Relaxed structures from a DFT study of the bcc Mo(110) / Ca-terminated CrB-type CaSi(010) junction

They can include metastable forms and reference structures, such as a clean host or a free molecule. Learned potentials proposed many of the starting structures, and made any amorphous part.

The stack (36 Ca, 73 Mo and 36 Si atoms), relaxed in r2SCAN under constraints:
145
Lattice="7.7599 0 0 0 13.6374 0 0 0 39" pbc="T T F"
Mo 3.88 0 6.5
Mo 6.467 0.909 6.5
Mo 1.293 1.818 6.5
Mo 3.88 2.727 6.5
Mo 6.467 3.637 6.5
Mo 1.293 4.546 6.5
Mo 3.88 5.455 6.5
Mo 6.467 6.364 6.5
Mo 1.293 7.273 6.5
Mo 3.88 8.182 6.5
Mo 6.467 9.092 6.5
Mo 1.293 10.001 6.5
Mo 3.88 10.91 6.5
Mo 6.467 11.819 6.5
Mo 1.293 12.728 6.5
Mo 0 0 8.723
Mo 2.587 0.909 8.723
Mo 5.173 1.818 8.723
Mo 0 2.727 8.723
Mo 2.587 3.637 8.723
Mo 5.173 4.546 8.723
Mo 0 5.455 8.723
Mo 2.587 6.364 8.723
Mo 5.173 7.273 8.723
Mo 0 8.182 8.723
Mo 2.587 9.092 8.723
Mo 5.173 10.001 8.723
Mo 0 10.91 8.723
Mo 2.587 11.819 8.723
Mo 5.173 12.728 8.723
Mo 3.883 0.005 10.943
Mo 3.878 2.727 10.933
Mo 1.281 4.547 10.948
Mo 3.881 5.456 10.946
Mo 6.473 6.364 10.946
Mo 3.879 8.183 10.942
Mo 1.293 10.001 10.946
Mo 3.879 10.911 10.945
Mo 6.479 11.817 10.945
Mo 1.304 12.729 10.944
Mo 6.469 0.9 10.953
Mo 1.296 1.829 10.952
Mo 6.459 3.635 10.951
Mo 1.299 7.272 10.959
Mo 6.459 9.09 10.96
Mo 2.558 0.902 13.146
Mo 0.01 8.178 13.148
Mo 0.034 10.941 13.135
Mo 0.01 0.018 13.165
Mo 5.18 1.832 13.167
Mo 7.759 2.723 13.18
Mo 2.604 3.663 13.175
Mo 5.191 4.551 13.174
Mo 7.746 5.428 13.162
Mo 2.593 6.344 13.188
Mo 5.154 7.25 13.18
Mo 2.596 9.119 13.182
Mo 5.166 10.017 13.182
Mo 2.581 11.825 13.187
Mo 5.154 12.707 13.173
Mo 3.861 2.794 15.177
Mo 3.874 8.166 15.233
Mo 6.401 0.949 15.301
Mo 1.336 1.835 15.321
Mo 6.39 6.441 15.278
Mo 1.318 7.201 15.301
Mo 6.5 9.179 15.273
Mo 1.343 9.907 15.31
Mo 6.541 11.839 15.277
Mo 3.915 13.573 15.264
Mo 1.229 4.492 15.367
Mo 6.397 3.679 15.503
Mo 1.374 12.715 15.467
Ca 3.794 5.632 17.021
Ca 3.87 10.639 16.98
Si 5.594 7.997 17.328
Si 5.542 12.92 17.297
Si 1.918 8.357 17.578
Ca 3.817 1.476 17.708
Si 1.786 3.553 17.819
Ca 0.011 5.958 17.784
Ca 7.601 10.597 17.808
Ca 7.707 1.228 17.874
Si 5.863 3.636 18.099
Si 1.942 12.739 18.073
Si 3.889 8.202 19.019
Si 4.01 12.691 19.321
Si 3.859 3.732 19.502
Si 0.007 3.656 19.67
Si 0.155 8.24 19.681
Si 0.256 12.712 19.894
Ca 2.037 6.015 20.342
Ca 5.769 6.074 20.267
Ca 2.114 10.407 20.282
Ca 5.852 1.316 20.447
Ca 5.834 10.413 20.399
Ca 2.008 1.399 20.453
Ca 0.052 3.684 22.74
Ca 3.944 3.684 22.71
Ca 0.086 8.213 22.704
Ca 3.927 8.208 22.748
Ca 3.915 12.73 22.709
Ca 0.096 12.729 22.792
Si 2.024 1.398 23.525
Si 5.868 1.389 23.511
Si 2.019 5.942 23.509
Si 5.871 5.949 23.493
Si 2.031 10.464 23.517
Si 5.865 10.469 23.507
Si 0.067 1.389 24.973
Si 3.947 1.389 24.973
Si 0.067 5.935 24.973
Si 3.947 5.935 24.973
Si 0.067 10.48 24.973
Si 3.947 10.48 24.973
Ca 2.007 3.662 25.721
Ca 5.887 3.662 25.721
Ca 2.007 8.207 25.721
Ca 5.887 8.207 25.721
Ca 2.007 12.753 25.721
Ca 5.887 12.753 25.721
Ca 0.067 1.389 28.109
Ca 3.947 1.389 28.109
Ca 0.067 5.935 28.109
Ca 3.947 5.935 28.109
Ca 0.067 10.48 28.109
Ca 3.947 10.48 28.109
Si 2.007 3.662 28.857
Si 5.887 3.662 28.857
Si 2.007 8.207 28.857
Si 5.887 8.207 28.857
Si 2.007 12.753 28.857
Si 5.887 12.753 28.857
Si 0.067 3.662 30.329
Si 3.947 3.662 30.329
Si 0.067 8.207 30.329
Si 3.947 8.207 30.329
Si 0.067 12.753 30.329
Si 3.947 12.753 30.329
Ca 2.007 1.389 31.076
Ca 5.887 1.389 31.076
Ca 2.007 5.935 31.076
Ca 5.887 5.935 31.076
Ca 2.007 10.48 31.076
Ca 5.887 10.48 31.076

One of the parted halves (75 Mo atoms), relaxed in r2SCAN with the first 30 atoms held:
75
Lattice="7.7599 0 0 0 13.6374 0 0 0 39" pbc="T T F"
Mo 3.88 0 6.5
Mo 6.467 0.909 6.5
Mo 1.293 1.818 6.5
Mo 3.88 2.727 6.5
Mo 6.467 3.637 6.5
Mo 1.293 4.546 6.5
Mo 3.88 5.455 6.5
Mo 6.467 6.364 6.5
Mo 1.293 7.273 6.5
Mo 3.88 8.182 6.5
Mo 6.467 9.092 6.5
Mo 1.293 10.001 6.5
Mo 3.88 10.91 6.5
Mo 6.467 11.819 6.5
Mo 1.293 12.728 6.5
Mo 0 0 8.723
Mo 2.587 0.909 8.723
Mo 5.173 1.818 8.723
Mo 0 2.727 8.723
Mo 2.587 3.637 8.723
Mo 5.173 4.546 8.723
Mo 0 5.455 8.723
Mo 2.587 6.364 8.723
Mo 5.173 7.273 8.723
Mo 0 8.182 8.723
Mo 2.587 9.092 8.723
Mo 5.173 10.001 8.723
Mo 0 10.91 8.723
Mo 2.587 11.819 8.723
Mo 5.173 12.728 8.723
Mo 3.88 0 10.948
Mo 6.467 0.909 10.948
Mo 1.293 1.819 10.948
Mo 3.88 2.728 10.948
Mo 6.466 3.637 10.948
Mo 1.293 4.546 10.948
Mo 3.88 5.455 10.948
Mo 6.466 6.364 10.948
Mo 1.293 7.273 10.948
Mo 3.88 8.183 10.948
Mo 6.467 9.092 10.948
Mo 1.293 10.001 10.948
Mo 3.88 10.91 10.948
Mo 6.466 11.819 10.948
Mo 1.293 12.728 10.948
Mo 0 0 13.185
Mo 2.586 0.909 13.185
Mo 5.173 1.818 13.185
Mo 0 2.728 13.185
Mo 2.586 3.637 13.185
Mo 5.173 4.546 13.185
Mo 0 5.455 13.186
Mo 2.587 6.364 13.185
Mo 5.173 7.273 13.186
Mo 0 8.183 13.185
Mo 2.586 9.092 13.186
Mo 5.173 10.001 13.185
Mo 0 10.91 13.186
Mo 2.587 11.819 13.185
Mo 5.173 12.728 13.185
Mo 3.88 0 15.299
Mo 6.467 0.909 15.299
Mo 1.293 1.819 15.299
Mo 3.879 2.728 15.298
Mo 6.466 3.637 15.299
Mo 1.294 4.547 15.299
Mo 3.88 5.455 15.299
Mo 6.466 6.364 15.299
Mo 1.293 7.273 15.299
Mo 3.879 8.182 15.299
Mo 6.467 9.092 15.299
Mo 1.293 10.001 15.299
Mo 3.88 10.91 15.299
Mo 6.466 11.82 15.299
Mo 1.294 12.729 15.299

One of the parted halves (36 Ca and 36 Si atoms), relaxed in r2SCAN with the first 36 atoms held:
72
Lattice="7.7599 0 0 0 13.6374 0 0 0 39" pbc="T T F"
Si 2.725 0.996 25.672
Si 6.605 0.996 25.672
Si 2.725 5.542 25.672
Si 6.605 5.542 25.672
Si 2.725 10.088 25.672
Si 6.605 10.088 25.672
Ca 0.785 3.269 26.42
Ca 4.665 3.269 26.42
Ca 0.785 7.815 26.42
Ca 4.665 7.815 26.42
Ca 0.785 12.361 26.42
Ca 4.665 12.361 26.42
Ca 2.725 0.996 28.808
Ca 6.605 0.996 28.808
Ca 2.725 5.542 28.808
Ca 6.605 5.542 28.808
Ca 2.725 10.088 28.808
Ca 6.605 10.088 28.808
Si 0.785 3.269 29.556
Si 4.665 3.269 29.556
Si 0.785 7.815 29.556
Si 4.665 7.815 29.556
Si 0.785 12.361 29.556
Si 4.665 12.361 29.556
Si 2.725 3.269 31.028
Si 6.605 3.269 31.028
Si 2.725 7.815 31.028
Si 6.605 7.815 31.028
Si 2.725 12.361 31.028
Si 6.605 12.361 31.028
Ca 0.785 0.996 31.776
Ca 4.665 0.996 31.776
Ca 0.785 5.542 31.776
Ca 4.665 5.542 31.776
Ca 0.785 10.088 31.776
Ca 4.665 10.088 31.776
Ca 2.726 0.998 18.181
Ca 6.605 0.996 18.177
Ca 2.725 5.541 18.18
Ca 6.606 5.543 18.178
Ca 2.725 10.088 18.182
Ca 6.606 10.089 18.177
Si 0.785 3.268 18.833
Si 4.666 3.269 18.833
Si 0.785 7.814 18.831
Si 4.665 7.814 18.833
Si 0.786 12.362 18.832
Si 4.665 12.36 18.832
Si 2.725 3.272 20.313
Si 6.605 3.27 20.311
Si 2.725 7.817 20.312
Si 6.606 7.818 20.311
Si 2.725 12.363 20.312
Si 6.606 12.363 20.311
Ca 0.785 0.998 21.075
Ca 4.666 0.997 21.075
Ca 0.785 5.543 21.074
Ca 4.665 5.544 21.075
Ca 0.786 10.089 21.074
Ca 4.665 10.089 21.075
Ca 2.726 3.269 23.46
Ca 6.606 3.27 23.46
Ca 2.726 7.814 23.46
Ca 6.606 7.815 23.46
Ca 2.726 12.361 23.459
Ca 6.606 12.361 23.46
Si 0.786 0.998 24.2
Si 4.666 0.997 24.199
Si 0.786 5.542 24.199
Si 4.666 5.541 24.2
Si 0.786 10.088 24.2
Si 4.665 10.087 24.199
